Relaxed structures from a DFT study of interstitial Si in LaSi2 (I41/amd)

They can include metastable forms and reference structures, such as a clean host or a free molecule. Learned potentials proposed many of the starting structures, and made any amorphous part.

A periodic cell (La32Si65), relaxed in r2SCAN:
97
Lattice="8.7528 -8.7528 0 -8.7528 -8.7528 0 0 0 -13.6957" pbc="T T T"
La 2.201 -10.936 -13.688
La -6.551 -6.567 -13.688
La 2.177 -6.568 -13.688
La -2.187 -6.54 -13.681
La -2.187 -2.211 -13.681
La 2.178 -2.184 -13.688
La -2.188 -10.741 -13.499
La 6.565 -6.763 -13.499
Si -4.36 -13.129 -12.57
Si -0.013 -13.128 -12.571
Si -8.715 -8.782 -12.506
Si 4.341 -8.783 -12.506
Si -4.412 -8.721 -12.506
Si 0.037 -8.722 -12.506
Si -4.373 -4.375 -12.534
Si -0.001 -4.376 -12.534
Si 0.047 -15.309 -11.42
Si 4.378 -10.955 -11.432
Si -4.422 -10.947 -11.419
Si 0.046 -10.947 -11.42
Si 4.331 -6.557 -11.42
Si -4.375 -6.549 -11.432
Si 0.001 -6.55 -11.432
Si 0.001 -2.201 -11.432
La -2.187 -13.129 -10.283
La 2.194 -13.128 -10.283
La -6.564 -8.752 -10.251
La 2.189 -8.752 -10.251
La 6.566 -8.764 -10.275
La -2.187 -8.74 -10.275
La -2.187 -4.376 -10.267
La 2.184 -4.375 -10.283
Si 0.002 -15.308 -9.093
Si -4.376 -10.95 -9.093
Si 0.002 -10.949 -9.093
Si 4.378 -10.946 -9.1
Si -4.375 -6.558 -9.1
Si 0.001 -6.558 -9.1
Si 4.376 -6.555 -9.093
Si 0.001 -2.193 -9.1
Si -2.187 -15.316 -8.035
Si 2.189 -15.3 -8.027
Si 2.189 -10.957 -8.027
Si -2.187 -10.942 -8.034
Si 6.566 -10.931 -8.01
Si -2.187 -6.573 -8.01
Si 2.189 -6.547 -8.027
Si 2.189 -2.204 -8.027
La 4.383 -8.756 -6.859
La -4.369 -8.749 -6.859
La -0.005 -8.749 -6.859
La -0.005 -0.003 -6.859
La -4.345 -13.129 -6.795
La -0.029 -13.129 -6.796
La -4.361 -4.376 -6.848
La -0.013 -4.376 -6.848
Si -2.187 -15.306 -5.704
Si -2.187 -10.953 -5.703
Si 2.219 -10.946 -5.701
Si 6.566 -10.935 -5.671
Si -6.532 -6.559 -5.701
Si -2.187 -6.568 -5.671
Si 2.157 -6.559 -5.701
Si 2.159 -2.193 -5.701
Si 2.216 -13.129 -4.591
Si -6.562 -8.753 -4.618
Si -2.187 -8.764 -4.584
Si 2.188 -8.752 -4.618
Si 6.566 -8.74 -4.584
Si -2.187 -4.375 -4.583
Si 2.163 -4.376 -4.591
Si -2.186 -13.13 -4.433
La 0.139 -15.417 -3.481
La -4.51 -10.841 -3.48
La 0.136 -10.841 -3.48
La 4.239 -6.664 -3.481
La 4.382 -10.948 -3.425
La -4.371 -6.556 -3.425
La -0.003 -6.557 -3.425
La -0.003 -2.195 -3.425
Si -2.188 -14.268 -2.292
Si -2.187 -11.997 -2.288
Si -6.563 -8.752 -2.259
Si 2.189 -8.752 -2.259
Si 2.126 -13.128 -2.236
Si 6.566 -8.819 -2.237
Si -2.187 -8.685 -2.237
Si -2.187 -4.376 -2.249
Si 2.251 -4.376 -2.235
Si -4.2 -13.13 -1.247
Si -0.176 -13.13 -1.249
Si 4.366 -13.128 -1.175
Si 4.375 -8.762 -1.156
Si -4.377 -8.742 -1.156
Si 0.003 -8.743 -1.156
Si 0.012 -4.375 -1.174
Si 0.004 -0.009 -1.156

A periodic cell (La32Si65), relaxed in r2SCAN:
97
Lattice="8.7528 -8.7528 0 -8.7528 -8.7528 0 0 0 -13.6957" pbc="T T T"
La 2.147 -15.296 -13.678
La 2.172 -10.931 -13.691
La 6.559 -6.607 -13.672
La 2.146 -2.195 -13.65
La -2.158 -11.267 -13.32
Si 4.364 -13.126 -12.551
Si 0.061 -13.187 -12.486
Si 0.029 -8.793 -12.486
Si 4.365 -8.77 -12.531
Si -0.021 -4.396 -12.539
Si 4.316 -4.445 -12.485
Si -0.002 -0.013 -12.505
Si -4.434 -8.795 -12.4
Si -4.388 -6.566 -11.459
Si -0.022 -6.589 -11.471
Si -0.007 -15.349 -11.407
Si -4.465 -10.98 -11.374
Si 0.089 -10.954 -11.353
Si 4.37 -10.943 -11.443
Si 4.354 -6.607 -11.425
Si -0.022 -2.201 -11.439
La 2.215 -13.125 -10.25
La -2.178 -8.755 -10.271
La 6.555 -8.76 -10.265
La -2.2 -4.365 -10.317
La 2.149 -4.393 -10.268
La -2.181 -13.179 -10.242
La 2.202 -8.758 -10.248
La -6.607 -8.743 -10.226
Si -0.003 -15.307 -9.076
Si -4.402 -10.968 -9.073
Si 4.382 -10.944 -9.104
Si 4.384 -6.571 -9.098
Si -4.394 -6.529 -9.133
Si 0.001 -6.546 -9.139
Si -0.017 -2.18 -9.105
Si 0.035 -10.964 -9.044
Si -2.196 -6.516 -8.115
Si 2.179 -15.288 -8.002
Si -2.183 -10.953 -8.048
Si 2.213 -10.942 -7.98
Si 2.2 -6.553 -8.039
Si 6.567 -6.57 -8.004
Si -2.192 -2.196 -8.017
Si 2.167 -2.201 -8.021
La -4.449 -8.728 -6.952
La -4.345 -13.128 -6.858
La 4.383 -13.117 -6.85
La 0.025 -8.719 -6.901
La 0.032 -4.353 -6.874
La 0.011 -13.134 -6.811
La 4.394 -8.755 -6.842
La 8.746 -8.746 -6.839
Si -2.134 -6.507 -5.801
Si -2.173 -15.307 -5.665
Si 2.192 -15.305 -5.667
Si -2.188 -10.986 -5.721
Si -6.552 -10.894 -5.698
Si 6.566 -10.933 -5.681
Si 2.291 -6.523 -5.72
Si 2.173 -10.928 -5.648
Si -2.333 -8.742 -4.982
Si -2.184 -13.126 -4.551
Si 2.197 -13.119 -4.577
Si -6.547 -8.73 -4.605
Si 2.187 -8.72 -4.606
Si 6.568 -8.749 -4.585
Si -2.162 -4.355 -4.607
Si 2.29 -4.279 -4.613
La 0.277 -6.295 -3.524
La -0.009 -15.319 -3.412
La -4.381 -10.922 -3.412
La -0.084 -10.884 -3.401
La 4.377 -10.925 -3.421
La -4.362 -6.586 -3.445
La 4.411 -6.547 -3.417
La 0.011 -2.156 -3.428
Si -1.689 -8.067 -2.947
Si -6.644 -8.764 -2.269
Si 2.167 -8.719 -2.259
Si -2.168 -4.336 -2.264
Si 2.249 -4.309 -2.251
Si -2.188 -13.16 -2.208
Si 2.175 -13.113 -2.245
Si 6.552 -8.752 -2.248
Si -2.548 -9.464 -1.557
Si -0.066 -8.753 -1.167
Si 4.348 -8.755 -1.172
Si -4.369 -4.389 -1.192
Si 0.017 -4.341 -1.173
Si -4.367 -13.126 -1.127
Si -0.001 -13.142 -1.142
Si 8.734 -8.748 -1.147
Si -4.634 -8.668 -1.02
La -2.215 -6.666 -0.073
La 6.555 -10.933 -0.003
La 2.177 -6.566 -0.008

A periodic cell (La32Si65), relaxed in r2SCAN:
97
Lattice="8.7528 -8.7528 0 -8.7528 -8.7528 0 0 0 -13.6957" pbc="T T T"
La -2.177 -10.924 -13.693
La 2.184 -10.911 -13.677
La 6.571 -10.927 -13.684
La -2.196 -6.589 -13.661
La 2.205 -6.568 -13.693
La 6.538 -6.55 -13.688
La 1.918 -15.049 -13.582
Si -4.372 -13.128 -12.554
Si 0.009 -17.474 -12.499
Si 4.358 -13.11 -12.498
Si -0.095 -13.033 -12.492
Si 4.381 -8.752 -12.52
Si -0.01 -8.732 -12.5
Si -0.001 -4.368 -12.529
Si -4.222 -8.746 -12.122
Si 0.023 -2.178 -11.458
Si -0.095 -15.278 -11.385
Si -4.369 -10.989 -11.383
Si -0.005 -10.896 -11.406
Si 4.383 -10.936 -11.424
Si 0.004 -6.554 -11.438
Si 4.369 -6.556 -11.44
Si -4.423 -6.51 -11.304
La 6.555 -8.758 -10.263
La 2.203 -8.748 -10.266
La -2.188 -4.366 -10.255
La 2.185 -4.384 -10.294
La -2.212 -13.13 -10.246
La 2.164 -13.107 -10.232
La -6.581 -8.721 -10.204
La -2.107 -8.73 -10.152
Si -0.004 -15.308 -9.066
Si -4.373 -10.955 -9.057
Si 0.028 -10.956 -9.083
Si 4.388 -10.951 -9.089
Si 4.382 -6.572 -9.101
Si 0.016 -6.537 -9.103
Si -0.017 -2.191 -9.126
Si -4.361 -6.518 -8.991
Si 2.161 -2.213 -8.061
Si 2.194 -15.3 -7.966
Si -2.155 -10.97 -8.032
Si 2.213 -10.935 -8
Si 2.199 -6.557 -8.029
Si 6.565 -6.573 -8.007
Si -2.163 -6.531 -7.972
Si -2.186 -2.193 -8.001
La 0.05 -8.745 -6.879
La -0.019 -4.374 -6.855
La 4.377 -4.429 -6.862
La -0.006 -0.008 -6.858
La 0.047 -13.148 -6.838
La -4.38 -8.757 -6.834
La 4.393 -8.762 -6.84
La -4.357 -4.367 -6.789
Si 2.107 -2.203 -5.752
Si -2.092 -10.982 -5.731
Si 2.218 -10.955 -5.666
Si 2.203 -6.598 -5.698
Si 6.594 -6.609 -5.68
Si -2.174 -2.193 -5.662
Si -6.535 -6.591 -5.635
Si -2.169 -6.567 -5.646
Si -2.123 -8.797 -4.704
Si -2.121 -13.2 -4.62
Si 2.217 -13.151 -4.566
Si -6.586 -8.795 -4.62
Si 2.198 -8.768 -4.6
Si 6.583 -8.772 -4.574
Si -2.168 -4.375 -4.554
Si 2.135 -4.436 -4.619
La -4.399 -11.268 -3.784
La 0.05 -10.95 -3.455
La 0.019 -15.32 -3.401
La 4.394 -10.936 -3.406
La 4.389 -6.609 -3.433
La 0.049 -6.546 -3.427
La 0.023 -2.18 -3.414
La -4.343 -6.667 -3.337
Si -1.923 -8.671 -2.389
Si -2.19 -13.129 -2.283
Si 2.215 -8.75 -2.262
Si 2.196 -4.391 -2.267
Si 2.178 -13.095 -2.236
Si -6.49 -8.754 -2.243
Si 6.601 -8.757 -2.237
Si -2.188 -4.391 -2.217
Si -4.01 -9.464 -1.853
Si 0.029 -17.474 -1.15
Si -0.053 -13.063 -1.159
Si 4.397 -8.754 -1.161
Si 0.021 -4.362 -1.164
Si 4.384 -4.409 -1.201
Si 4.364 -13.092 -1.145
Si 0.087 -8.766 -1.14
Si -4.869 -8.07 -0.459
La -6.472 -10.884 -0.008

A periodic cell (La32Si65), relaxed in r2SCAN:
97
Lattice="8.7528 -8.7528 0 -8.7528 -8.7528 0 0 0 -13.6957" pbc="T T T"
La 2.161 -15.309 -13.689
La 2.215 -10.952 -13.689
La 2.234 -6.542 -13.688
La 2.142 -2.214 -13.687
La -2.182 -11.021 -13.585
La -2.196 -6.492 -13.59
Si 0.015 -13.137 -12.523
Si 4.361 -13.124 -12.524
Si -4.37 -8.782 -12.462
Si 4.383 -8.753 -12.516
Si 8.745 -8.755 -12.516
Si -0.009 -8.727 -12.464
Si -0.006 -4.375 -12.527
Si 4.381 -4.381 -12.526
Si -0.008 -15.321 -11.433
Si -4.412 -10.957 -11.422
Si 0.043 -10.939 -11.409
Si 4.384 -10.94 -11.434
Si -4.419 -6.569 -11.41
Si 0.033 -6.552 -11.424
Si 4.388 -6.561 -11.444
Si -0.013 -2.195 -11.444
La -2.178 -13.13 -10.277
La 2.188 -13.13 -10.255
La -2.188 -8.754 -10.262
La 2.202 -8.763 -10.261
La 6.564 -8.754 -10.27
La -6.579 -8.745 -10.261
La -2.2 -4.377 -10.278
La 2.187 -4.378 -10.292
Si -0.001 -15.3 -9.096
Si 4.376 -10.96 -9.097
Si -4.366 -10.937 -9.098
Si 0.012 -10.947 -9.08
Si -4.389 -6.561 -9.081
Si -0.011 -6.571 -9.1
Si 4.391 -6.571 -9.117
Si -0.016 -2.184 -9.117
Si 2.197 -6.565 -8.077
Si 2.178 -2.19 -8.077
Si -2.181 -15.308 -8.016
Si 2.18 -15.312 -7.994
Si -2.175 -10.941 -8.024
Si 2.196 -10.948 -7.994
Si -2.201 -6.566 -8.026
Si -2.196 -2.2 -8.017
La -4.364 -13.133 -6.896
La 4.392 -8.765 -6.866
La 8.737 -8.743 -6.866
La -0.012 -4.375 -6.897
La 0 -13.121 -6.826
La -4.375 -8.758 -6.845
La -0.001 -8.748 -6.846
La -4.377 -4.386 -6.826
Si 2.284 -6.568 -5.771
Si 2.093 -2.186 -5.771
Si -2.175 -15.308 -5.681
Si 6.551 -10.953 -5.681
Si -2.215 -10.914 -5.686
Si 2.179 -10.944 -5.658
Si -6.556 -6.564 -5.658
Si -2.161 -6.593 -5.689
Si 2.189 -4.377 -4.69
Si -2.192 -13.106 -4.588
Si 2.188 -13.13 -4.573
Si -6.576 -8.764 -4.63
Si 6.564 -8.754 -4.608
Si 2.198 -8.743 -4.631
Si -2.185 -4.402 -4.589
Si -2.192 -8.754 -4.512
La -4.624 -11.143 -3.6
La 0.248 -6.362 -3.602
La -0.012 -15.322 -3.421
La -0.037 -10.876 -3.384
La 4.388 -10.939 -3.421
La -4.34 -6.633 -3.384
La 4.4 -6.564 -3.442
La -0.024 -2.191 -3.442
Si -2.86 -9.604 -2.312
Si -6.666 -8.803 -2.292
Si 6.564 -8.754 -2.269
Si 2.29 -8.705 -2.293
Si -1.515 -7.906 -2.321
Si 2.188 -4.377 -2.284
Si -2.203 -13.164 -2.248
Si 2.188 -13.13 -2.243
Si -2.173 -4.345 -2.249
Si -0.011 -13.12 -1.17
Si 4.399 -8.755 -1.155
Si 8.73 -8.753 -1.155
Si -4.366 -4.388 -1.171
Si 0.009 -4.383 -1.173
Si 4.367 -4.372 -1.172
Si 0.243 -8.771 -1.075
Si -4.62 -8.737 -1.073
La 6.563 -10.933 0.001
La 6.566 -6.576 0.001

A periodic cell (La32Si65), relaxed in r2SCAN:
97
Lattice="8.7528 -8.7528 0 -8.7528 -8.7528 0 0 0 -13.6957" pbc="T T T"
La -2.184 -10.919 -13.677
La -6.564 -6.596 -13.693
La 2.456 -11.209 -13.596
Si -0.006 -4.38 -12.57
Si 0.016 -13.149 -12.514
Si -4.369 -8.775 -12.516
Si 4.365 -8.785 -12.515
Si 8.746 -8.755 -12.535
Si -4.284 -4.473 -12.508
Si 4.375 -4.386 -12.544
Si -0.153 -8.766 -12.142
Si -4.383 -10.953 -11.454
Si 4.351 -6.577 -11.473
Si 0.005 -2.198 -11.456
Si -0.009 -15.324 -11.44
Si 4.469 -10.982 -11.4
Si -4.375 -6.611 -11.423
Si -0.01 -6.521 -11.401
Si 0.045 -10.999 -11.319
La -2.191 -13.141 -10.271
La -6.581 -8.759 -10.282
La 6.572 -8.749 -10.279
La -2.167 -4.378 -10.263
La 2.189 -4.371 -10.31
La 2.21 -13.153 -10.247
La -2.27 -8.778 -10.17
La 2.203 -8.787 -10.22
Si -0.014 -15.309 -9.104
Si -4.395 -10.97 -9.119
Si 4.379 -10.952 -9.081
Si -4.407 -6.551 -9.1
Si -0.005 -6.553 -9.075
Si 4.391 -6.563 -9.141
Si -0.008 -2.182 -9.117
Si -0.018 -10.989 -9.006
Si 2.213 -6.542 -8.077
Si 2.161 -15.325 -8.016
Si -2.216 -10.975 -7.989
Si 2.18 -10.96 -7.981
Si 6.562 -10.934 -8.023
Si 6.56 -6.561 -8.017
Si -2.224 -6.537 -8.049
Si 2.175 -2.198 -8.045
La -4.36 -13.133 -6.871
La 4.327 -13.112 -6.853
La -4.429 -8.762 -6.895
La 4.38 -8.747 -6.873
La 8.733 -8.745 -6.856
La -0.003 -4.326 -6.879
La -0.022 -13.14 -6.804
La 0 -8.75 -6.85
Si 2.267 -6.551 -5.768
Si 2.156 -15.304 -5.682
Si -6.582 -10.909 -5.714
Si -2.211 -10.939 -5.663
Si 6.533 -10.898 -5.696
Si 6.548 -6.562 -5.678
Si -2.287 -6.526 -5.748
Si 2.156 -10.916 -5.649
Si -2.256 -8.71 -4.721
Si -2.211 -13.132 -4.57
Si 2.157 -13.109 -4.581
Si -6.577 -8.739 -4.616
Si 2.206 -8.712 -4.634
Si 6.544 -8.735 -4.59
Si -2.258 -4.307 -4.637
Si 2.239 -4.318 -4.635
La 0.021 -6.238 -3.802
La -4.429 -6.557 -3.471
La -0.02 -15.324 -3.422
La -4.428 -10.961 -3.443
La 4.356 -10.939 -3.417
La -0.037 -10.839 -3.352
La 4.351 -6.574 -3.43
La -0.015 -2.145 -3.449
Si -2.456 -8.837 -2.405
Si 2.195 -13.163 -2.251
Si -6.593 -8.757 -2.278
Si 2.114 -8.752 -2.258
Si 6.526 -8.75 -2.253
Si -2.188 -4.378 -2.299
Si 2.177 -4.363 -2.283
Si -2.191 -13.116 -2.233
Si -0.372 -8.038 -1.867
Si 0.01 -13.168 -1.161
Si 4.345 -8.786 -1.166
Si 8.73 -8.753 -1.177
Si -4.466 -8.74 -1.156
Si -4.326 -4.443 -1.174
Si 4.353 -4.392 -1.18
Si -0.01 -4.344 -1.217
Si 0.488 -9.441 -0.483
La -2.204 -6.582 -0.012
La 2.094 -6.621 -0.024
La 6.556 -6.579 -0.004
La -2.164 -2.205 -0.009
La 2.169 -2.186 -0.014

A periodic cell (La32Si65), relaxed in r2SCAN:
97
Lattice="8.7528 -8.7528 0 -8.7528 -8.7528 0 0 0 -13.6957" pbc="T T T"
La 2.184 -15.302 -13.686
La -2.251 -15.227 -13.675
La 2.165 -10.968 -13.691
La -2.212 -10.928 -13.687
Si 3.683 -4.868 -13.217
Si 0.025 -13.122 -12.483
Si 4.369 -13.11 -12.522
Si -0.073 -8.806 -12.526
Si -4.37 -8.667 -12.544
Si 4.336 -8.725 -12.534
Si 8.731 -8.733 -12.52
Si -0.046 -4.389 -12.539
Si -3.667 -12.761 -11.832
Si 0.007 -2.189 -11.467
Si 0.007 -15.31 -11.416
Si -0.008 -10.944 -11.401
Si 4.372 -10.905 -11.447
Si -0.04 -6.575 -11.448
Si -4.387 -6.539 -11.422
Si 4.371 -6.493 -11.441
Si -4.467 -10.676 -11.294
La 2.225 -13.117 -10.251
La -6.591 -8.704 -10.257
La 2.183 -8.735 -10.283
La 6.548 -8.73 -10.27
La -2.201 -4.36 -10.278
La 2.284 -4.343 -10.348
La -2.187 -8.703 -10.229
La -1.868 -13.153 -9.897
Si 0.052 -15.372 -9.065
Si 0.063 -10.874 -9.063
Si 4.388 -10.923 -9.11
Si -4.37 -6.556 -9.084
Si 4.41 -6.586 -9.065
Si 0.013 -6.536 -9.118
Si -0.009 -2.169 -9.13
Si -4.34 -10.877 -8.979
Si 2.207 -6.536 -8.05
Si -6.569 -10.922 -8.037
Si 2.224 -10.912 -8.004
Si 6.561 -10.928 -8.022
Si -2.156 -10.845 -7.952
Si -6.539 -6.551 -7.986
Si -2.182 -6.535 -8.018
Si 6.572 -6.647 -7.932
La -0.018 -4.358 -6.895
La 0.044 -13.129 -6.821
La 4.378 -13.113 -6.844
La 4.376 -8.76 -6.827
La -4.393 -8.703 -6.804
La 0.011 -8.706 -6.846
La 4.373 -4.38 -6.85
La -0.01 -0.02 -6.829
Si 2.172 -15.308 -5.655
Si -2.168 -10.909 -5.651
Si 2.188 -10.941 -5.677
Si 6.561 -10.94 -5.683
Si 2.163 -6.559 -5.719
Si -2.202 -6.541 -5.684
Si 2.147 -2.163 -5.711
Si 6.581 -6.593 -5.623
Si 2.134 -4.362 -4.694
Si -2.183 -13.128 -4.625
Si 2.187 -13.125 -4.583
Si 2.171 -8.758 -4.619
Si 6.559 -8.771 -4.559
Si -6.6 -8.737 -4.581
Si -2.182 -8.725 -4.6
Si -2.186 -4.366 -4.595
La -4.408 -10.863 -3.529
La -0.03 -6.589 -3.453
La 4.336 -6.583 -3.48
La -0.001 -15.321 -3.389
La -0.008 -10.966 -3.437
La 4.373 -10.952 -3.421
La -4.389 -6.551 -3.418
La -0.018 -2.188 -3.429
Si 2.124 -4.424 -2.381
Si -2.151 -13.123 -2.299
Si -2.241 -8.758 -2.277
Si 2.141 -8.849 -2.299
Si -2.202 -4.371 -2.26
Si 2.172 -13.137 -2.244
Si -6.583 -8.749 -2.246
Si 6.546 -8.731 -2.227
Si -4.395 -12.98 -1.558
Si 4.367 -13.125 -1.164
Si -4.405 -8.763 -1.184
Si -0.103 -8.848 -1.192
Si 8.737 -8.755 -1.155
Si 4.337 -8.745 -1.185
Si -0.027 -4.395 -1.186
Si -0.01 -13.126 -1.13
La 1.914 -6.835 -0.104
La -6.55 -10.948 -0.024
La 6.543 -10.935 0
La -2.226 -6.569 -0.007
